Relaxed structures: P-31c Ti3O(0001) on F-43m GaSb(111)A

3 cells of Ti3O(0001) on 4 of GaSb(111)A, with [01-10] along [10-1]; the film is strained by −2.7% and −2.7% in the plane and +1.8% along its normal. The learned potential PET-MAD placed the film on the substrate, for up to three pairs of terminations. DFT then relaxed up to 6 Å on each side of the interface, with the rest of the substrate held and the rest of the film rigid, and the same atoms of each slab alone.

The interface (28 Ga, 18 O, 28 Sb and 54 Ti atoms), relaxed in r2SCAN+rVV10:
128
Lattice="8.6404 0 0 -4.3202 7.4828 0 0 0 51.2" pbc="T T F"
Ga 6.496 1.234 6.787
Sb -2.151 6.231 7.903
Sb -0.083 2.436 8.169
Sb 4.427 2.434 8.164
Sb 2.173 6.338 8.17
Ga 2.172 3.735 8.744
Ga -2.151 3.876 9.091
Ga -4.188 7.411 9.092
Ga -0.111 7.408 9.089
Sb 2.162 3.74 11.558
Sb -2.159 3.747 11.731
Sb -4.312 7.479 11.73
Sb -0.005 7.479 11.729
Ga 2.16 1.247 12.565
Ga 6.48 1.247 12.565
Ga 0 4.989 12.565
Ga 4.32 4.989 12.565
Sb 2.16 1.247 15.21
Sb 6.48 1.247 15.21
Sb 0 4.989 15.21
Sb 4.32 4.989 15.21
Ga 0 2.494 16.092
Ga 4.32 2.494 16.092
Ga -2.16 6.236 16.092
Ga 2.16 6.236 16.092
Sb 0 2.494 18.738
Sb 4.32 2.494 18.738
Sb -2.16 6.236 18.738
Sb 2.16 6.236 18.738
Ga 0 0 19.62
Ga 4.32 0 19.62
Ga -2.16 3.741 19.62
Ga 2.16 3.741 19.62
Sb 0 0 22.265
Sb 4.32 0 22.265
Sb -2.16 3.741 22.265
Sb 2.16 3.741 22.265
Ga 2.16 1.247 23.147
Ga 6.48 1.247 23.147
Ga 0 4.989 23.147
Ga 4.32 4.989 23.147
Sb 2.153 1.146 25.833
Sb 6.461 1.263 25.763
Sb 0.04 4.969 25.765
Sb 4.405 5.051 25.832
Ga -0.012 2.482 26.621
Ga 4.28 2.522 26.556
Ga 2.166 6.26 26.623
Ga -2.007 6.149 26.97
Sb 4.222 2.571 29.225
Sb -3.986 7.297 29.21
Sb -0.609 2.793 29.26
Ga -2.547 4.908 29.324
Sb 1.595 6.648 29.263
Ga -1.2 7.271 29.326
Ga 1.871 3.931 29.675
Ti 6.135 3.143 31.448
Ti 4.681 0.634 31.457
Ti 7.54 0.66 31.489
Ti 1.827 0.607 31.568
Ti -1.005 5.598 31.592
Ti 4.733 5.624 31.573
Ti 0.453 3.123 31.767
Ti 3.229 3.15 31.762
Ti 1.87 5.563 31.767
Ti 0.394 1.444 33.842
Ti 3.257 1.436 33.827
Ti 6.158 1.458 33.758
Ti -1.072 3.926 33.819
Ti 4.724 3.976 33.828
Ti -2.442 6.423 33.823
Ti 0.408 6.479 33.82
Ti 3.29 6.454 33.843
Ti 1.844 3.947 33.974
O -1.056 2.271 35.103
O 1.835 2.253 35.144
O -2.475 4.776 35.111
O 3.307 4.801 35.147
O -1.033 7.271 35.112
O 1.845 7.297 35.1
Ti 1.856 0.619 36.406
Ti 4.719 0.609 36.394
Ti 7.575 0.639 36.404
Ti 0.387 3.089 36.407
Ti 3.266 3.127 36.41
Ti 6.174 3.122 36.393
Ti -1.044 5.616 36.394
Ti 1.86 5.635 36.407
Ti 4.73 5.6 36.408
Ti 0.426 1.442 38.631
Ti 6.157 1.439 38.633
Ti 3.289 1.465 38.633
Ti 1.837 3.934 38.633
Ti 4.747 3.936 38.631
Ti -1.032 3.959 38.633
Ti -2.483 6.428 38.633
Ti 0.426 6.43 38.631
Ti 3.289 6.453 38.633
O 1.849 2.279 39.923
O 4.732 2.28 39.912
O -2.471 4.773 39.923
O 0.412 4.775 39.912
O -3.909 7.269 39.912
O 1.849 7.268 39.923
Ti 1.84 0.621 41.185
Ti 4.739 0.625 41.18
Ti 7.614 0.604 41.181
Ti 0.418 3.12 41.18
Ti 3.294 3.099 41.181
Ti 6.16 3.115 41.185
Ti -1.026 5.593 41.181
Ti 1.84 5.61 41.185
Ti 4.739 5.614 41.18
Ti 3.253 1.43 43.457
Ti 6.212 1.429 43.456
Ti 0.408 1.494 43.455
Ti -1.067 3.925 43.457
Ti 1.891 3.923 43.456
Ti 4.728 3.988 43.455
Ti -2.429 6.417 43.456
Ti 3.253 6.419 43.457
Ti 0.408 6.482 43.455
O -1.031 2.282 44.436
O 1.849 2.28 44.431
O -2.471 4.774 44.431
O 3.29 4.777 44.436
O -1.031 7.271 44.436
O 1.849 7.268 44.431

The strained slab of P-31c Ti3O(0001) alone (18 O and 54 Ti atoms), relaxed in r2SCAN+rVV10:
72
Lattice="8.6404 0 0 -4.3202 7.4828 0 0 0 25.92" pbc="T T F"
Ti 1.818 0.623 6.561
Ti 7.593 0.629 6.556
Ti 4.702 0.659 6.559
Ti 3.273 3.123 6.557
Ti 6.138 3.118 6.561
Ti 0.382 3.153 6.558
Ti -1.048 5.618 6.557
Ti 1.818 5.612 6.559
Ti 4.702 5.647 6.558
Ti 3.253 1.447 8.761
Ti 6.185 1.444 8.76
Ti 0.397 1.482 8.757
Ti -1.067 3.941 8.761
Ti 1.865 3.938 8.76
Ti 4.718 3.976 8.757
Ti -2.455 6.432 8.76
Ti 3.253 6.435 8.761
Ti 0.397 6.47 8.757
O 1.834 2.29 10.049
O -2.487 4.785 10.049
O 1.834 7.279 10.049
O -1.042 2.292 10.051
O 3.278 4.786 10.051
O -1.042 7.28 10.051
Ti 1.852 0.636 11.332
Ti 4.714 0.615 11.333
Ti 7.58 0.64 11.333
Ti 0.394 3.109 11.333
Ti 3.259 3.134 11.333
Ti 6.172 3.131 11.333
Ti -1.061 5.629 11.333
Ti 1.852 5.625 11.332
Ti 4.714 5.603 11.332
Ti 0.416 1.449 13.56
Ti 6.147 1.447 13.561
Ti 3.279 1.472 13.561
Ti 1.827 3.941 13.561
Ti 4.737 3.943 13.56
Ti -1.041 3.967 13.561
Ti -2.493 6.436 13.561
Ti 0.416 6.438 13.56
Ti 3.279 6.461 13.561
O 4.722 2.288 14.84
O 0.402 4.782 14.84
O -3.919 7.276 14.84
O 1.839 2.287 14.851
O -2.481 4.781 14.851
O 1.839 7.275 14.851
Ti 1.83 0.629 16.114
Ti 4.728 0.633 16.108
Ti 7.604 0.612 16.109
Ti 0.408 3.127 16.108
Ti 3.284 3.106 16.109
Ti 6.15 3.123 16.114
Ti -1.036 5.6 16.109
Ti 1.83 5.617 16.114
Ti 4.729 5.622 16.108
Ti 3.243 1.438 18.385
Ti 6.202 1.436 18.384
Ti 0.398 1.501 18.383
Ti -1.077 3.932 18.385
Ti 1.881 3.93 18.384
Ti 4.718 3.995 18.383
Ti -2.439 6.425 18.384
Ti 3.243 6.426 18.385
Ti 0.398 6.49 18.383
O -1.041 2.29 19.365
O 1.839 2.287 19.36
O -2.481 4.781 19.36
O 3.28 4.784 19.365
O -1.041 7.279 19.365
O 1.839 7.276 19.36

The interface (28 Ga, 18 O, 28 Sb and 54 Ti atoms), relaxed in r2SCAN+rVV10:
128
Lattice="8.6404 0 0 -4.3202 7.4828 0 0 0 51.84" pbc="T T F"
Sb 4.328 2.41 6.662
Sb -2.087 6.268 6.667
Sb 2.109 6.266 6.672
Ga 2.681 4.026 7.89
Ga 5.975 4.029 7.89
Ga 4.331 6.895 7.892
Ga 0.008 7.478 7.864
Sb 0.008 0.006 10.484
Sb -2.148 3.733 10.485
Sb 2.162 3.735 10.485
Sb 0.007 7.478 10.511
Ga 2.177 1.242 11.379
Ga 6.477 1.24 11.378
Ga 0.006 4.994 11.378
Ga 4.328 4.988 11.394
Sb 2.16 1.247 14.036
Sb 6.48 1.247 14.036
Sb 0 4.989 14.036
Sb 4.32 4.989 14.036
Ga 0 2.494 14.918
Ga 4.32 2.494 14.918
Ga -2.16 6.236 14.918
Ga 2.16 6.236 14.918
Sb 0 2.494 17.564
Sb 4.32 2.494 17.564
Sb -2.16 6.236 17.564
Sb 2.16 6.236 17.564
Ga 0 0 18.445
Ga 4.32 0 18.445
Ga -2.16 3.741 18.445
Ga 2.16 3.741 18.445
Sb 0 0 21.091
Sb 4.32 0 21.091
Sb -2.16 3.741 21.091
Sb 2.16 3.741 21.091
Ga 2.16 1.247 21.973
Ga 6.48 1.247 21.973
Ga 0 4.989 21.973
Ga 4.32 4.989 21.973
Sb 2.16 1.247 24.619
Sb 6.48 1.247 24.619
Sb 0 4.989 24.619
Sb 4.32 4.989 24.619
Ga -2.161 6.237 25.182
Ga -0.068 2.459 25.563
Ga 4.386 2.457 25.555
Ga 2.155 6.312 25.566
Ga 2.183 3.728 28.026
Sb -0.148 2.433 28.206
Sb 4.498 2.395 28.193
Sb 2.132 6.392 28.209
Ga 8.33 0.179 29.843
Ga 4.582 0.159 29.856
Ga 6.482 3.436 29.851
Sb -2.175 6.248 29.891
Sb 2.202 3.711 30.586
Ti -0.716 2.099 32.204
Ti 5.003 2.081 32.199
Ti 2.181 7.071 32.202
Ti -2.141 4.603 32.291
Ti -3.595 7.05 32.277
Ti -0.748 7.059 32.297
Ti 2.144 1.895 32.498
Ti 3.769 4.647 32.495
Ti 0.605 4.67 32.467
Ti 5.07 0.387 34.483
Ti 7.949 0.438 34.49
Ti 6.452 2.899 34.48
Ti 0.735 2.899 34.565
Ti 3.613 2.917 34.573
Ti -0.727 5.418 34.649
Ti 2.164 5.408 34.563
Ti 5.097 5.411 34.645
Ti 2.161 0.372 34.651
O 6.492 1.247 35.789
O 5.046 3.714 35.848
O 0.756 6.242 35.848
O 0.71 1.263 35.851
O 2.17 3.743 35.858
O -2.143 6.23 35.916
Ti -0.726 2.072 37.119
Ti 2.143 2.095 37.148
Ti 5.064 2.067 37.119
Ti 3.61 4.545 37.144
Ti -2.171 4.568 37.14
Ti 0.758 4.586 37.145
Ti -3.58 7.084 37.137
Ti -0.696 7.051 37.139
Ti 2.169 7.086 37.118
Ti 2.176 0.426 39.365
Ti 5.045 0.401 39.366
Ti 7.955 0.403 39.364
Ti 0.725 2.895 39.366
Ti 3.634 2.897 39.364
Ti 6.497 2.92 39.365
Ti -0.686 5.391 39.364
Ti 2.177 5.415 39.365
Ti 5.045 5.389 39.366
O 3.62 1.242 40.644
O -0.701 3.736 40.644
O 3.62 6.23 40.644
O 0.737 1.24 40.655
O 5.057 3.735 40.655
O 0.737 6.229 40.655
Ti -0.694 2.081 41.912
Ti 2.182 2.06 41.913
Ti 5.048 2.077 41.918
Ti -2.138 4.554 41.913
Ti 0.728 4.571 41.918
Ti 3.626 4.575 41.912
Ti 2.182 7.048 41.913
Ti -3.593 7.065 41.918
Ti -0.694 7.07 41.912
Ti 2.141 0.392 44.189
Ti 5.099 0.39 44.188
Ti 7.936 0.455 44.187
Ti 0.779 2.884 44.188
Ti 3.616 2.949 44.187
Ti 6.461 2.886 44.189
Ti -0.704 5.444 44.187
Ti 2.141 5.38 44.189
Ti 5.099 5.378 44.188
O 0.737 1.241 45.164
O 6.498 1.244 45.169
O 2.177 3.738 45.169
O 5.057 3.735 45.164
O -2.143 6.232 45.169
O 0.737 6.229 45.164

The interface (28 Ga, 18 O, 28 Sb and 54 Ti atoms), relaxed in r2SCAN+rVV10:
128
Lattice="8.6404 0 0 -4.3202 7.4828 0 0 0 51.2" pbc="T T F"
Ga 6.496 1.234 6.619
Sb -2.151 6.231 7.736
Sb -0.083 2.436 8.002
Sb 4.427 2.434 7.997
Sb 2.173 6.338 8.002
Ga 2.172 3.735 8.577
Ga -2.151 3.876 8.924
Ga -4.188 7.411 8.924
Ga -0.111 7.408 8.922
Sb 2.162 3.74 11.39
Sb -2.159 3.747 11.564
Sb -4.312 7.479 11.562
Sb -0.005 7.479 11.561
Ga 2.16 1.247 12.397
Ga 6.48 1.247 12.397
Ga 0 4.989 12.397
Ga 4.32 4.989 12.397
Sb 2.16 1.247 15.043
Sb 6.48 1.247 15.043
Sb 0 4.989 15.043
Sb 4.32 4.989 15.043
Ga 0 2.494 15.925
Ga 4.32 2.494 15.925
Ga -2.16 6.236 15.925
Ga 2.16 6.236 15.925
Sb 0 2.494 18.57
Sb 4.32 2.494 18.57
Sb -2.16 6.236 18.57
Sb 2.16 6.236 18.57
Ga 0 0 19.452
Ga 4.32 0 19.452
Ga -2.16 3.741 19.452
Ga 2.16 3.741 19.452
Sb 0 0 22.098
Sb 4.32 0 22.098
Sb -2.16 3.741 22.098
Sb 2.16 3.741 22.098
Ga 2.16 1.247 22.98
Ga 6.48 1.247 22.98
Ga 0 4.989 22.98
Ga 4.32 4.989 22.98
Sb 0.118 4.943 25.54
Sb 6.399 1.34 25.647
Sb 2.171 1.201 25.664
Sb 4.457 5.059 25.677
Ga 2.22 6.304 26.396
Ga 0 2.466 26.485
Ga 4.201 2.571 26.643
Ga -1.956 6.226 26.613
Ga 2.86 3.822 28.692
Ga -0.75 5.663 28.733
Sb 0.012 3.083 29.126
Sb 1.906 6.511 29.1
Sb 4.365 1.238 29.275
Sb 4.833 5.996 29.322
Ga 6.017 3.461 29.626
O 3.084 3.559 30.709
O -1.073 6.021 30.689
O 7.508 0.973 30.86
Ti 0.28 0.171 31.819
Ti 3.171 0.175 31.775
Ti 6.079 0.225 31.813
Ti -1.14 2.631 31.831
Ti 1.736 2.678 31.783
Ti 4.568 2.708 31.814
Ti -2.536 5.184 31.805
Ti 0.281 5.176 31.794
Ti 3.181 5.167 31.801
Ti 3.175 1.829 34.017
Ti 0.316 1.855 34.025
Ti 6.035 1.859 34.033
Ti -1.131 4.333 34.026
Ti 1.732 4.347 34.001
Ti 4.637 4.363 34.024
Ti -2.594 6.848 34.015
Ti 0.302 6.835 34.007
Ti 3.172 6.833 34.033
O 1.743 1.017 35.303
O 4.614 1.013 35.306
O 0.306 3.514 35.305
O 6.06 3.517 35.307
O 1.735 6.001 35.3
O 4.622 6.01 35.308
Ti 0.315 0.18 36.587
Ti 3.18 0.201 36.585
Ti 6.049 0.175 36.59
Ti -1.141 2.695 36.585
Ti 1.729 2.67 36.59
Ti 4.636 2.674 36.587
Ti -2.592 5.164 36.59
Ti 0.315 5.168 36.587
Ti 3.18 5.189 36.585
Ti 0.304 1.833 38.83
Ti 3.168 1.856 38.83
Ti 6.077 1.86 38.829
Ti 4.624 4.328 38.83
Ti -1.153 4.351 38.83
Ti 1.757 4.354 38.829
Ti -2.564 6.849 38.829
Ti 0.304 6.822 38.83
Ti 3.168 6.845 38.83
O 1.742 1.016 40.119
O 7.503 1.019 40.108
O 3.183 3.514 40.108
O 6.063 3.51 40.119
O -1.138 6.008 40.108
O 1.742 6.005 40.119
Ti 0.302 0.197 41.375
Ti 3.174 0.182 41.378
Ti 6.074 0.18 41.374
Ti -1.146 2.676 41.378
Ti 1.754 2.675 41.374
Ti 4.622 2.691 41.375
Ti -2.566 5.169 41.374
Ti 0.302 5.186 41.375
Ti 3.174 5.17 41.378
Ti 0.338 1.834 43.609
Ti 3.149 1.831 43.605
Ti 6.064 1.889 43.608
Ti -1.171 4.325 43.605
Ti 4.658 4.328 43.609
Ti 1.744 4.384 43.608
Ti 0.338 6.822 43.609
Ti 3.149 6.82 43.605
Ti -2.576 6.878 43.608
O 1.744 1.019 44.637
O 6.065 3.514 44.637
O 1.744 6.008 44.637

The strained slab of P-31c Ti3O(0001) alone (18 O and 54 Ti atoms), relaxed in r2SCAN+rVV10:
72
Lattice="8.6404 0 0 -4.3202 7.4828 0 0 0 26.88" pbc="T T F"
O 7.531 1.031 6.52
O 3.211 3.524 6.521
O -1.109 6.019 6.52
Ti 0.303 0.21 7.534
Ti 3.218 0.17 7.531
Ti 6.116 0.211 7.529
Ti -1.103 2.665 7.531
Ti 1.796 2.705 7.53
Ti 4.623 2.704 7.535
Ti -2.524 5.2 7.529
Ti 0.303 5.199 7.535
Ti 3.217 5.159 7.531
Ti 6.078 1.867 9.75
Ti -2.563 6.856 9.75
Ti 3.214 1.848 9.753
Ti 0.345 1.863 9.752
Ti -1.106 4.343 9.753
Ti 1.758 4.361 9.75
Ti 4.666 4.358 9.752
Ti 3.215 6.837 9.752
Ti 0.346 6.852 9.752
O 1.774 1.027 11.037
O 4.653 1.028 11.04
O 0.333 3.522 11.04
O 6.095 3.521 11.037
O 1.774 6.015 11.037
O 4.653 6.017 11.04
Ti 0.348 0.189 12.319
Ti 3.212 0.21 12.316
Ti 6.082 0.185 12.321
Ti -1.108 2.704 12.316
Ti 1.761 2.679 12.321
Ti 4.668 2.683 12.319
Ti -2.559 5.173 12.321
Ti 0.348 5.177 12.319
Ti 3.212 5.199 12.316
Ti 0.336 1.843 14.561
Ti 3.2 1.865 14.561
Ti 6.11 1.869 14.56
Ti 4.657 4.337 14.561
Ti -1.12 4.36 14.561
Ti 1.789 4.364 14.56
Ti 0.336 6.831 14.561
Ti -2.531 6.858 14.56
Ti 3.2 6.854 14.561
O 7.536 1.028 15.839
O 3.215 3.523 15.839
O -1.105 6.017 15.839
O 1.775 1.025 15.85
O 6.095 3.52 15.85
O 1.775 6.014 15.85
Ti 0.335 0.206 17.106
Ti 3.207 0.191 17.109
Ti 6.107 0.19 17.105
Ti -1.114 2.685 17.109
Ti 1.787 2.684 17.105
Ti 4.655 2.701 17.106
Ti -2.534 5.178 17.105
Ti 0.335 5.195 17.106
Ti 3.207 5.18 17.109
Ti 0.37 1.843 19.339
Ti 3.182 1.841 19.336
Ti 6.097 1.899 19.339
Ti -1.138 4.335 19.336
Ti 4.691 4.337 19.339
Ti 1.777 4.393 19.339
Ti 0.37 6.832 19.339
Ti 3.182 6.829 19.336
Ti -2.543 6.887 19.339
O 1.777 1.029 20.368
O 6.098 3.523 20.368
O 1.777 6.017 20.368
